Relaxed structures: amorphous SiO2/HfO2 with an oxide layer of 50% Sr and 50% Tc

Each slab has the added oxide between SiO2 below and HfO2 above. Learned potentials melted, quenched and relaxed it. DFT then relaxed only its middle, for up to 12 steps.

A slab (Hf24O114Si24Sr4Tc4), relaxed in r2SCAN:
170
Lattice="10.5 0 0 0 10.5 0 0 0 31" pbc="T T F"
O 7.251 0.693 5.421
O 4.544 0.043 5.505
O 0.292 7.362 5.452
O 9.718 9.804 5.537
O 3.735 7.748 5.646
O 1.915 9.595 5.577
O 5.562 2.706 5.895
O 0.119 4.393 5.87
Si 0.486 8.895 6.022
Si 3.477 9.357 6.027
Si 5.759 1.071 6.058
Si 8.717 0.44 6.153
O 9.642 1.796 6.152
O 4.323 5.068 6.152
Si 0.344 5.976 6.349
Si 3.5 6.407 6.608
Si 5.507 4.121 6.767
O 1.92 6.02 6.826
Si 10.071 3.192 6.864
O 6.832 5.11 6.899
O 9.479 6.137 7.278
O 8.721 3.647 7.629
O 8.28 10.356 7.625
O 5.866 0.78 7.655
O 0.529 8.757 7.656
O 3.595 9.379 7.656
Si 8.234 5.179 7.766
O 4.152 6.838 8.035
O 6.113 8.684 8.041
O 0.654 3.058 8.08
O 5.189 3.599 8.275
Si 6.819 10.139 8.308
Si 4.563 8.34 8.46
O 0.574 0.648 8.652
Si 0.458 9.596 9.028
O 7.932 5.835 9.206
Si 0.345 2.097 9.374
Si 5.326 3.372 9.868
O 1.728 9.154 9.947
O 9.629 9.345 9.902
O 6.95 10.192 9.907
O 4.526 8.419 10.057
O 9.402 1.977 10.202
O 6.851 2.856 10.202
O 4.179 2.355 10.416
O 1.461 2.517 10.448
O 5.195 4.814 10.615
Si 8.759 5.818 10.624
O 9.75 4.608 10.659
Si 8.082 2.319 11.103
O 9.686 7.092 11.147
Si 2.821 2.143 11.335
Si 9.683 8.673 11.37
Si 1.989 9.552 11.504
Si 7.081 10.053 11.501
O 2.579 0.539 11.61
O 7.475 5.947 11.642
Si 4.621 8.316 11.656
O 7.525 1.027 11.949
Si 5.929 5.527 11.858
O 8.287 9.095 12.116
O 5.721 9.437 12.14
O 5.093 6.872 12.217
O 3.115 8.596 12.176
O 0.501 9.243 12.17
O 8.39 3.259 12.432
Sr 0.579 4.084 12.52
O 2.692 3.057 12.603
O 6.042 4.455 13.093
Si 7.444 3.848 13.629
O 4.727 1.429 13.816
O 1.136 5.72 14.321
O 8.36 5.011 14.352
O 2.144 0.926 14.63
O 2.971 7.767 14.714
O 7.217 2.74 14.786
O 0.248 8.314 14.967
Tc 3.69 1.355 15.134
Tc 1.501 7.144 15.211
Sr 8.285 8.519 15.255
O 8.141 0.583 15.883
Si 8.132 5.136 15.978
O 3.663 2.877 16.098
O 4.276 0.107 16.166
O 6.53 5.376 16.219
O 9.023 6.368 16.501
Tc 7.685 2.085 16.566
O 8.652 3.708 16.627
O 0.263 0.937 16.741
O 5.985 2.002 16.94
O 1.667 6.781 16.9
O 9.425 9.209 17.317
O 7.068 7.994 17.476
O 1.944 9.521 17.532
O 4.255 7.713 17.585
Hf 5.816 6.425 17.768
Tc 0.347 10.139 17.79
Hf 4.489 3.133 18.022
O 8.188 1.86 18.218
Sr 5.624 9.875 18.215
Hf 8.937 7.191 18.453
O 4.536 4.989 18.735
Hf 2.596 7.712 18.708
O 3.243 2.04 18.91
O 7.311 5.664 18.873
O 0.315 8.092 18.979
O 0.237 0.421 19.349
O 5.757 2.461 19.482
O 2.076 6.057 19.535
O 9.847 5.823 19.575
O 7.467 10.449 19.982
O 4.186 7.5 20.126
O 7.947 7.647 20.212
O 4.291 10.342 20.201
Hf 7.4 1.89 20.55
Hf 4.013 1.808 20.813
O 8.366 3.605 20.791
Hf 3.877 5.491 20.846
Hf 0.525 7.077 20.843
O 1.965 8.808 20.781
Hf 7.785 5.537 20.87
O 3.202 3.64 21.034
Sr 0.433 3.704 21.269
Hf 0.607 10.325 21.345
Hf 7.819 9.196 21.443
O 5.847 5.74 21.527
O 9.888 8.76 21.531
Hf 4.099 8.942 21.513
O 2.279 1.035 21.745
O 9.414 1.022 21.702
O 5.874 1.508 21.807
O 9.492 6.12 21.89
O 2.286 6.332 21.87
O 5.971 8.699 21.898
O 0.64 4.948 23.422
O 4.139 4.946 23.42
O 7.636 4.948 23.423
O 0.641 10.198 23.419
O 4.138 10.195 23.421
O 7.637 10.198 23.418
O 0.64 2.225 23.615
O 4.138 2.222 23.615
O 7.638 2.224 23.614
O 0.638 7.473 23.613
O 4.138 7.47 23.615
O 7.638 7.473 23.614
Hf 2.388 1.107 23.906
Hf 5.888 1.107 23.905
Hf 9.388 1.11 23.902
Hf 2.387 6.357 23.903
Hf 5.887 6.357 23.906
Hf 9.387 6.358 23.906
Hf 0.64 3.693 25.006
Hf 4.139 3.692 25.004
Hf 7.639 3.693 25.006
Hf 0.639 8.943 25.002
Hf 4.139 8.941 25.004
Hf 7.639 8.943 25.002
O 2.389 2.543 25.433
O 5.889 2.543 25.431
O 9.388 2.545 25.43
O 2.389 4.984 25.377
O 5.886 4.984 25.378
O 9.388 4.986 25.379
O 2.387 7.793 25.428
O 5.888 7.793 25.431
O 9.388 7.796 25.43
O 2.388 10.234 25.378
O 5.889 10.234 25.377
O 9.387 10.236 25.372

A slab (Hf24O114Si24Sr4Tc4), relaxed in r2SCAN:
170
Lattice="10.5 0 0 0 10.5 0 0 0 31" pbc="T T F"
O 6.674 5.241 5.362
O 9.338 4.465 5.503
O 5.724 2.921 5.606
O 8.583 6.984 5.591
O 5.652 0.36 5.736
O 3.814 4.537 5.817
O 0.122 8.522 5.834
O 7.84 9.416 5.83
O 0.932 2.723 5.879
Si 8.158 5.497 5.992
O 5.369 8.294 5.982
O 1.144 0.239 6.077
Si 5.435 4.437 6.061
O 3.397 1.702 6.169
O 3.029 6.829 6.198
Si 9.041 8.372 6.248
Si 5.002 1.686 6.352
Si 6.322 9.556 6.396
Si 0.051 3.935 6.456
Si 1.845 1.586 6.579
O 1.177 5.092 6.679
O 2.973 9.179 6.723
Si 1.333 9.261 6.68
Si 2.759 5.348 6.78
Si 4.019 7.942 6.814
O 5.596 4.886 7.623
O 8.157 5.403 7.619
O 5.412 1.902 7.897
O 9.838 3.473 7.851
O 8.956 8.503 7.87
O 6.14 9.698 8.014
O 1.737 1.59 8.199
O 0.969 8.95 8.237
O 4.577 7.365 8.251
O 3.217 5.222 8.363
Si 8.679 4.283 8.669
Si 4.744 5.787 8.676
O 9.903 0.354 8.932
Si 9.995 9.21 8.882
O 7.448 3.324 9.128
Si 0.469 1.519 9.183
Si 6.157 2.339 9.308
Si 6.191 9.982 9.57
O 6.79 0.956 9.854
O 9.342 4.917 9.967
O 5.423 5.794 10.103
O 4.696 9.842 10.181
O 7.189 8.969 10.322
O 5.052 2.839 10.409
O 10.018 8.643 10.364
O 0.523 2.245 10.506
Si 9.015 5.043 11.592
Si 6.076 5.853 11.591
O 7.373 4.94 11.656
Si 4.411 9.994 11.783
O 9.464 6.576 11.918
Si 9.861 8.114 11.901
Si 7.065 8.776 11.941
O 3.867 1.009 12.027
Si 4.604 2.499 11.985
O 6.472 7.304 12.139
O 3.316 8.889 12.185
O 3.293 3.475 12.485
O 9.689 4.006 12.537
O 8.572 8.942 12.527
O 5.899 9.789 12.491
O 4.86 5.438 12.555
O 0.759 8.374 12.655
Sr 0.863 2.5 12.798
O 5.758 2.614 13.025
Si 2.267 8.294 13.312
O 2.63 6.613 13.378
Tc 3.443 4.999 13.672
O 1.937 4.297 14.567
O 2.423 9.021 14.673
O 4.402 4.837 15.006
O 1.147 1.879 15.083
Sr 6.71 2.358 15.082
O 8.684 0.784 15.232
O 8.437 4.363 15.414
O 8.926 8.54 15.621
Si 1.671 3.185 15.811
Sr 2.785 0.231 16.254
Tc 9.138 10.04 16.342
O 5.372 1.175 16.58
O 0.408 3.994 16.653
O 2.841 2.919 16.814
O 5.999 8.8 16.797
O 0.26 10.192 16.811
Tc 9.184 4.332 16.934
O 4.128 6.79 17.192
O 8.949 5.865 17.627
O 8.4 3.028 17.73
O 8.113 10.196 17.768
Tc 5.293 7.724 17.97
O 4.007 9.479 18.071
Hf 5.748 0.17 18.158
O 6.6 6.663 18.36
Sr 2.993 2.891 19.279
O 6.433 8.998 19.404
O 1.749 0.718 19.503
O 4.475 0.882 19.632
O 6.977 1.166 19.589
O 1.663 4.889 19.62
O 9.572 4.452 19.732
O 4.425 7.713 19.71
O 1.83 8.014 19.739
O 9.497 1.07 19.849
O 7.096 4.465 19.777
O 4.352 4.835 19.762
O 9.241 8.072 19.773
Hf 8.343 6.148 19.936
Hf 2.962 9.77 19.99
Hf 8.29 9.902 20.099
Hf 8.281 2.806 20.159
Hf 2.928 6.275 20.232
Hf 0.531 1.028 21.218
Hf 0.487 4.529 21.248
Hf 5.617 4.593 21.227
O 6.835 6.534 21.203
Hf 5.637 1.16 21.316
O 1.502 2.779 21.317
Hf 0.385 8.056 21.267
Hf 5.702 8.198 21.317
O 6.872 2.774 21.593
O 9.514 6.267 21.638
O 1.573 9.757 21.567
O 6.912 9.898 21.622
O 4.389 2.819 21.695
O 1.547 6.34 21.711
O 4.276 9.774 21.659
O 9.569 9.776 21.718
O 9.535 2.842 21.758
O 4.321 6.365 21.808
O 0.203 1.071 23.399
O 5.451 1.062 23.395
O 0.197 4.579 23.396
O 5.445 4.565 23.39
O 0.204 8.085 23.407
O 5.453 8.061 23.398
O 2.922 1.069 23.591
O 8.172 1.069 23.595
O 2.916 4.568 23.582
O 8.168 4.575 23.589
O 2.923 8.071 23.594
O 8.175 8.073 23.602
Hf 4.032 2.819 23.872
Hf 9.282 2.824 23.876
Hf 4.036 6.318 23.873
Hf 9.287 6.324 23.886
Hf 4.038 9.819 23.878
Hf 9.29 9.824 23.89
Hf 1.449 1.072 24.984
Hf 6.698 1.067 24.983
Hf 1.448 4.572 24.979
Hf 6.694 4.568 24.978
Hf 1.454 8.073 24.989
Hf 6.699 8.066 24.986
O 5.397 2.819 25.348
O 0.148 2.831 25.35
O 2.592 2.823 25.401
O 7.839 2.82 25.401
O 0.156 6.328 25.359
O 2.598 6.318 25.4
O 5.401 6.311 25.351
O 7.844 6.316 25.41
O 0.154 9.831 25.37
O 2.597 9.824 25.407
O 5.402 9.815 25.356
O 7.844 9.82 25.412

A slab (Hf24O114Si24Sr4Tc4), relaxed in r2SCAN:
170
Lattice="10.5 0 0 0 10.5 0 0 0 31" pbc="T T F"
O 9.456 5.36 5.418
O 6.75 5.894 5.439
O 4.896 7.964 5.414
O 4.37 0.25 5.714
O 0.571 7.324 5.714
O 1.628 4.806 5.8
O 2.514 9.02 5.815
O 4.18 5.397 5.872
Si 5.356 6.507 6.033
Si 4.083 9.208 6.138
O 6.089 2.103 6.181
O 3.513 2.834 6.159
Si 8.049 5.33 6.245
Si 0.357 5.767 6.153
O 0.042 10.028 6.168
Si 1.043 8.726 6.375
Si 4.574 1.642 6.532
Si 3.06 4.377 6.473
O 7.927 3.803 6.753
O 8.487 1.21 6.95
Si 7.349 2.369 7.161
Si 9.803 0.37 7.372
O 8.207 6.273 7.565
O 5.62 6.753 7.615
O 4.476 9.098 7.719
O 0.142 5.611 7.774
O 1.114 8.47 7.967
O 4.504 1.344 8.137
O 0.369 1.413 8.077
O 2.906 4.525 8.096
O 9.441 9.755 8.501
Si 4.758 7.742 8.553
O 6.78 2.412 8.697
Si 9.351 6.058 8.679
O 3.315 7.041 8.719
Si 0.017 8.71 9.125
Si 5.545 1.587 9.315
Si 2.915 5.597 9.306
O 9.636 7.413 9.449
Si 0.544 1.616 9.744
O 5.983 0.123 9.8
O 8.959 4.957 9.769
O 0.39 3.23 9.97
O 5.383 7.849 10.046
O 4.035 4.99 10.303
O 1.706 6.137 10.279
O 1.86 1.06 10.409
O 9.689 1.006 10.539
O 4.84 2.413 10.538
O 0.918 8.796 10.506
Si 9.763 4.018 10.799
Si 1.741 7.528 11.148
Si 6.696 10.181 11.197
Si 4.573 3.839 11.276
O 7.949 9.282 11.266
O 8.68 3.116 11.574
O 3.23 8.05 11.558
Si 4.867 8.029 11.578
O 7.09 1.151 11.848
Si 8.75 1.51 11.786
O 5.917 4.424 11.973
O 0.033 4.797 11.998
O 5.354 9.542 12.024
Sr 3.355 0.819 12.176
O 8.818 6.93 12.175
O 3.47 3.506 12.435
O 0.952 7.202 12.539
Si 10.129 6.208 12.611
O 5.411 6.936 12.633
Sr 9.507 9.121 13.019
O 9.215 0.987 13.213
Si 5.877 5.487 13.207
O 7.322 5.54 13.961
Si 3.892 3.481 14.076
O 4.71 2.106 14.171
O 9.86 6.076 14.245
O 4.806 4.863 14.27
O 3.352 9.499 14.278
Sr 7.024 1.365 14.526
O 8.673 3.341 14.636
O 2.549 3.61 14.959
O 0.785 8.864 15.04
Tc 8.699 4.958 15.104
O 7.946 9.5 15.195
Tc 2.408 8.819 15.541
O 2.892 7.221 15.925
O 10.253 4.803 16.301
O 6.38 7.544 16.372
O 7.798 5.25 16.525
Hf 1.425 3.525 16.63
Tc 7.764 8.488 16.612
O 9.146 7.411 16.814
O 1.016 1.677 16.864
O 6.816 2.286 16.923
O 2.61 9.765 16.992
O 2.892 3.766 17.876
O 7.477 9.437 17.966
O 10.257 9.68 17.958
Hf 9.59 5.591 18.163
Sr 4.064 6.025 18.16
Hf 1.309 0.362 18.312
Tc 6.763 2.891 18.52
O 8.471 3.848 18.524
O 5.986 4.415 18.532
O 0.448 4.049 18.597
O 0.486 6.708 19.247
O 5.468 1.978 19.26
O 8.411 6.878 19.296
O 4.349 7.963 19.336
O 2.95 1.206 19.478
Hf 9.87 8.562 19.548
O 0.602 1.738 19.744
O 7.933 1.829 19.663
Hf 2.154 3.376 19.779
O 2.838 5.176 20.195
O 1.009 9.584 20.152
Hf 9.565 3.17 20.259
O 8.648 9.547 20.697
O 8.347 4.584 20.986
O 5.833 10.106 21.01
Hf 4.517 1.132 21.092
O 0.647 4.205 21.076
Hf 4.505 8.397 21.13
Hf 1.296 6.146 21.166
Hf 8.004 6.447 21.27
Hf 1.467 0.586 21.358
Hf 7.698 0.632 21.35
O 3.212 10.095 21.536
O 9.867 7.212 21.642
O 2.732 2.271 21.696
O 6.241 7.362 21.711
O 9.558 1.794 21.758
O 6.208 2.055 21.796
O 2.74 7.417 21.77
O 1.006 0.853 23.405
O 4.516 0.853 23.406
O 8.007 0.852 23.409
O 1.007 6.104 23.405
O 4.513 6.104 23.407
O 8.007 6.101 23.409
O 1.006 3.377 23.598
O 4.509 3.378 23.599
O 8.006 3.376 23.605
O 1.008 8.628 23.597
O 4.511 8.628 23.601
O 8.009 8.627 23.603
Hf 2.758 2.264 23.888
Hf 6.257 2.261 23.894
Hf 9.756 2.262 23.891
Hf 2.759 7.514 23.889
Hf 6.259 7.511 23.892
Hf 9.757 7.513 23.89
Hf 1.008 4.848 24.987
Hf 4.508 4.848 24.989
Hf 8.007 4.847 24.992
Hf 1.01 10.098 24.987
Hf 4.512 10.098 24.989
Hf 8.01 10.097 24.992
O 2.76 0.89 25.357
O 6.259 0.888 25.367
O 9.758 0.89 25.364
O 2.756 3.7 25.413
O 6.255 3.697 25.419
O 9.758 3.699 25.416
O 2.757 6.14 25.358
O 6.257 6.138 25.366
O 9.756 6.14 25.363
O 6.26 8.947 25.418
O 9.761 8.949 25.415
O 2.759 8.95 25.414

A slab (Hf24O114Si24Sr4Tc4), relaxed in r2SCAN:
170
Lattice="10.5 0 0 0 10.5 0 0 0 31" pbc="T T F"
O 3.771 7.743 5.422
O 9.585 5.311 5.526
O 9.465 2.635 5.649
O 9.933 0.17 5.7
O 1.26 6.575 5.699
O 5.697 9.625 5.703
O 1.648 9.165 5.8
O 7.476 1.032 6.063
Si 2.315 7.725 6.119
O 9.752 8.157 6.079
O 6.062 6.858 6.194
Si 5.131 8.196 6.209
Si 10.224 6.617 6.264
Si 9.016 1.282 6.417
O 4.958 1.707 6.4
Si 0.182 9.459 6.416
Si 6.038 0.501 6.526
Si 9.757 3.975 6.454
O 5.662 4.224 6.768
O 0.708 3.971 7.171
Si 4.71 3.021 7.338
O 3.136 3.356 7.366
Si 5.891 5.716 7.368
O 8.655 4.036 7.643
O 2.402 7.455 7.729
O 9.818 6.382 7.835
O 4.741 8.423 7.78
O 9.345 1.273 8.037
O 0.458 9.829 7.992
O 6.136 0.165 8.085
Si 1.774 3.389 8.236
O 4.539 5.926 8.259
O 7.151 5.95 8.357
Si 8.667 5.42 8.476
Si 3.788 7.325 8.536
O 1.317 1.88 8.667
Si 0.189 0.711 8.826
O 5.104 2.772 8.882
O 2.08 4.283 9.511
Si 5.699 0.153 9.666
O 9.255 5 9.976
O 9.655 8.197 9.959
O 4.088 0.368 10.144
O 3.793 7.824 10.069
O 10.304 0.475 10.349
O 1.537 6.618 10.337
O 6.058 9.227 10.348
O 6.494 1.385 10.421
Si 5.586 2.735 10.416
O 6.097 4.197 10.851
Si 2.062 5.138 10.857
Tc 0.441 7.913 10.984
Si 5.063 8.156 11.044
O 1.473 9.236 10.98
O 1.901 1.857 11.122
O 5.829 6.737 11.168
Si 3.381 1.251 11.357
Si 9.726 4.344 11.448
O 3.58 5.249 11.438
Si 0.372 1.448 11.516
O 4.377 2.514 11.486
O 9.876 2.703 11.468
Si 5.222 5.316 11.638
O 0.837 4.713 11.794
O 10.309 7.595 12.537
O 4.631 8.623 12.53
O 8.776 4.846 12.579
O 3.211 0.549 12.812
O 0.527 0.542 12.873
O 7.926 0.485 13.08
O 5.558 5.23 13.224
O 2.175 8.825 13.53
Si 1.885 10.453 13.574
Si 3.742 8.505 13.903
Sr 8.534 6.34 14.209
O 3.803 6.923 14.326
Si 5.074 5.98 14.575
Tc 8.201 0.043 14.678
O 8.639 8.828 14.845
O 0.751 5.103 15.029
O 1.818 0.23 15.14
O 4.228 9.426 15.131
O 9.473 0.942 15.367
O 4.432 4.622 15.4
O 6.278 6.603 15.4
O 6.777 0.251 15.602
O 7.048 3.709 16.009
Hf 3.381 0.261 16.528
O 4.947 2.022 16.507
Tc 5.446 3.646 16.5
Sr 0.208 9.184 16.474
Tc 0.607 5.617 16.621
O 9.525 6.438 16.663
O 1.598 7.023 16.717
O 2.339 1.952 16.955
Sr 6.688 8.543 17.095
O 10.173 4.035 17.375
O 2.236 9.663 17.65
O 1.965 4.756 17.735
O 8.795 9.672 17.808
O 4.805 9.973 17.925
O 5.316 4.412 18.018
Hf 1.1 2.809 18.087
Sr 8.742 5.287 19.113
O 10.429 1.458 19.186
O 3.639 6.865 19.189
O 6.903 6.976 19.229
O 3.941 1.831 19.289
Hf 3.12 8.858 19.28
O 7.294 1.585 19.393
O 0.377 6.436 19.369
Hf 8.758 0.065 19.501
Hf 5.421 0.482 19.611
Hf 2.147 5.521 19.776
Hf 5.367 5.785 19.925
O 1.525 3.514 20.008
O 6.93 9.621 20.018
O 6.655 4.321 20.263
O 1.474 8.955 20.265
O 3.841 4.542 20.555
O 4.257 9.728 20.558
O 9.222 9.008 20.715
O 9.214 3.676 20.824
Hf 3.58 2.6 21.026
Hf 0.231 7.658 21.042
Hf 0.141 2.317 21.087
Hf 7.42 2.725 21.077
Hf 7.382 7.933 21.054
O 8.962 1.204 21.52
O 5.477 1.701 21.45
O 1.802 6.357 21.545
O 8.894 6.618 21.479
O 1.979 1.497 21.578
O 5.691 6.757 21.552
O 0.227 2.579 23.194
O 3.733 2.579 23.188
O 7.231 2.58 23.191
O 0.232 7.83 23.204
O 3.734 7.831 23.204
O 7.236 7.833 23.206
O 0.232 0.053 23.392
O 3.732 0.051 23.391
O 7.232 0.052 23.399
O 0.234 5.304 23.392
O 3.733 5.305 23.387
O 7.233 5.307 23.393
Hf 1.982 1.169 23.674
Hf 5.482 1.167 23.676
Hf 8.981 1.17 23.68
Hf 1.984 6.421 23.685
Hf 5.483 6.422 23.684
Hf 8.983 6.423 23.686
Hf 0.232 3.833 24.778
Hf 3.732 3.832 24.773
Hf 7.23 3.831 24.776
Hf 0.232 9.086 24.787
Hf 3.731 9.086 24.788
Hf 7.232 9.084 24.791
O 1.983 2.54 25.144
O 5.481 2.538 25.145
O 8.979 2.54 25.151
O 1.984 4.98 25.206
O 5.48 4.979 25.206
O 8.982 4.98 25.206
O 1.982 7.792 25.158
O 5.484 7.79 25.16
O 8.985 7.792 25.162
O 1.982 10.236 25.209
O 5.479 10.233 25.212
O 8.983 10.235 25.213

A slab (Hf24O114Si24Sr4Tc4), relaxed in r2SCAN:
170
Lattice="10.5 0 0 0 10.5 0 0 0 31" pbc="T T F"
O 0.125 0.099 5.297
O 0.422 7.996 5.354
O 2.744 9.601 5.503
O 8.546 9.056 5.6
O 8.246 1.367 5.721
Si 1.164 9.407 5.762
O 7.656 3.997 5.905
O 8.871 6.288 5.864
Si 9.131 0.048 6.003
Si 9.46 7.758 6.084
O 6.388 6.367 6.44
O 4.395 0.877 6.453
O 4.925 8.612 6.518
Si 7.702 5.45 6.64
Si 7.792 2.586 6.711
Si 3.871 9.848 6.688
O 3.899 6.18 7.161
Si 5.206 7.167 7.201
O 3.931 3.467 7.265
O 6.352 2.299 7.364
O 1.158 9.436 7.374
Si 4.771 2.083 7.496
O 9.299 10.493 7.633
O 9.624 7.905 7.72
O 8.867 2.793 7.922
Si 3.706 4.853 8.096
O 7.91 5.144 8.245
Si 10.282 9.322 8.18
O 3.472 9.816 8.276
O 2.251 5.004 8.795
O 5.641 7.363 8.766
O 4.45 1.598 9.01
Si 8.786 3.986 9.033
O 4.843 4.927 9.263
O 10.278 4.495 9.421
Si 3.636 0.304 9.55
O 10.472 9.49 9.739
Si 1.184 5.016 10.028
Si 5.432 6.283 9.958
O 2.125 0.635 10.072
O 7.991 3.581 10.361
O 1.054 6.553 10.588
O 6.737 5.898 10.823
O 4.444 10.218 10.8
Si 0.94 10.27 10.761
O 4.305 6.829 10.999
O 1.617 4.119 11.344
O 6.725 8.78 11.269
Si 7.553 4.637 11.508
O 1.615 9.039 11.575
O 0.014 0.68 11.68
Si 5.564 9.668 11.825
Si 1.222 7.517 11.875
O 8.93 5.432 11.997
Si 4.01 7.182 12.545
O 6.803 4.069 12.74
O 6.099 0.401 12.779
O 2.439 7.026 12.829
O 10.391 7.419 12.826
O 4.685 8.627 12.88
Si 1.475 3.874 12.959
Sr 7.056 7.336 13.084
Si 10.34 1.091 13.249
O 0.753 2.48 13.336
Si 9.763 5.947 13.285
O 8.705 1.389 13.454
O 4.716 6.093 13.538
O 0.506 4.994 13.619
O 2.926 4.01 13.718
Si 7.366 0.425 13.888
O 7.817 9.408 14.149
O 0.357 0.019 14.279
Si 4.081 4.916 14.534
O 8.816 6.25 14.524
Sr 7.61 3.487 14.79
Sr 4.382 1.672 15.008
O 5.185 3.904 15.048
O 6.718 1.252 15.104
Sr 9.809 8.637 15.131
O 3.45 5.753 15.795
O 1.623 0.229 16.912
O 5.652 7.522 17.14
O 8.105 8.938 17.083
O 3.76 2.006 17.291
O 3.114 8.384 17.261
O 7.825 3.664 17.363
Hf 3.759 6.424 17.614
O 0.323 8.442 17.585
O 0.17 2.787 17.8
O 5.276 4.855 17.807
Tc 1.745 9.338 17.83
Tc 6.675 8.683 17.942
O 5.833 10.133 17.996
O 7.658 6.112 18.218
Tc 6.891 4.63 18.4
O 2.151 5.772 18.462
O 6.209 2.413 18.905
Hf 4.218 2.241 19.046
Tc 0.313 2.448 19.418
O 1.978 1.757 19.48
O 1.93 9.752 19.488
O 7.029 8.194 19.582
O 9.605 1.081 19.682
O 4.221 6.803 19.73
O 9.163 3.49 20.022
O 0.949 3.987 20.217
O 3.895 4.011 20.231
O 6.804 4.462 20.212
O 4.235 0.57 20.256
Hf 7.472 2.307 20.423
Hf 2.369 5.549 20.406
O 9.459 7.432 20.585
O 7.369 0.441 21.038
O 2.16 7.514 21.028
Hf 2.263 0.579 21.357
Hf 7.628 7.517 21.484
O 0.578 1.832 21.598
Hf 4.295 7.604 21.581
Hf 9.496 0.44 21.784
O 5.934 2.473 21.768
Hf 9.959 4.201 21.825
Hf 5.158 4.388 21.776
O 5.994 6.257 21.791
O 5.934 8.867 21.784
O 0.673 9.745 21.789
Hf 5.37 0.357 21.883
Hf 0.339 7.695 21.891
O 0.818 5.656 21.967
O 3.565 5.674 22.245
O 3.484 9.511 22.241
O 3.354 1.92 22.318
O 8.689 2.356 22.289
O 8.594 5.651 22.284
O 8.676 9.09 22.363
O 4.671 0.492 23.902
O 9.923 0.493 23.914
O 4.671 3.999 23.907
O 9.922 3.995 23.915
O 4.67 7.491 23.904
O 9.924 7.49 23.914
O 2.144 0.492 24.1
O 7.396 0.493 24.104
O 2.142 3.995 24.094
O 7.397 3.994 24.104
O 2.141 7.489 24.1
O 7.395 7.493 24.106
Hf 3.26 2.244 24.382
Hf 8.513 2.243 24.395
Hf 3.262 5.743 24.387
Hf 8.513 5.745 24.398
Hf 3.259 9.241 24.384
Hf 8.511 9.243 24.396
Hf 0.678 0.491 25.495
Hf 5.921 0.492 25.488
Hf 0.679 3.992 25.496
Hf 5.925 3.993 25.492
Hf 0.676 7.49 25.498
Hf 5.921 7.492 25.492
O 1.826 2.245 25.911
O 4.628 2.244 25.856
O 7.07 2.243 25.916
O 9.883 2.243 25.869
O 1.825 5.738 25.918
O 7.069 5.741 25.92
O 9.88 5.748 25.875
O 4.627 5.752 25.865
O 1.826 9.239 25.917
O 4.628 9.244 25.857
O 7.07 9.243 25.92
O 9.884 9.244 25.867
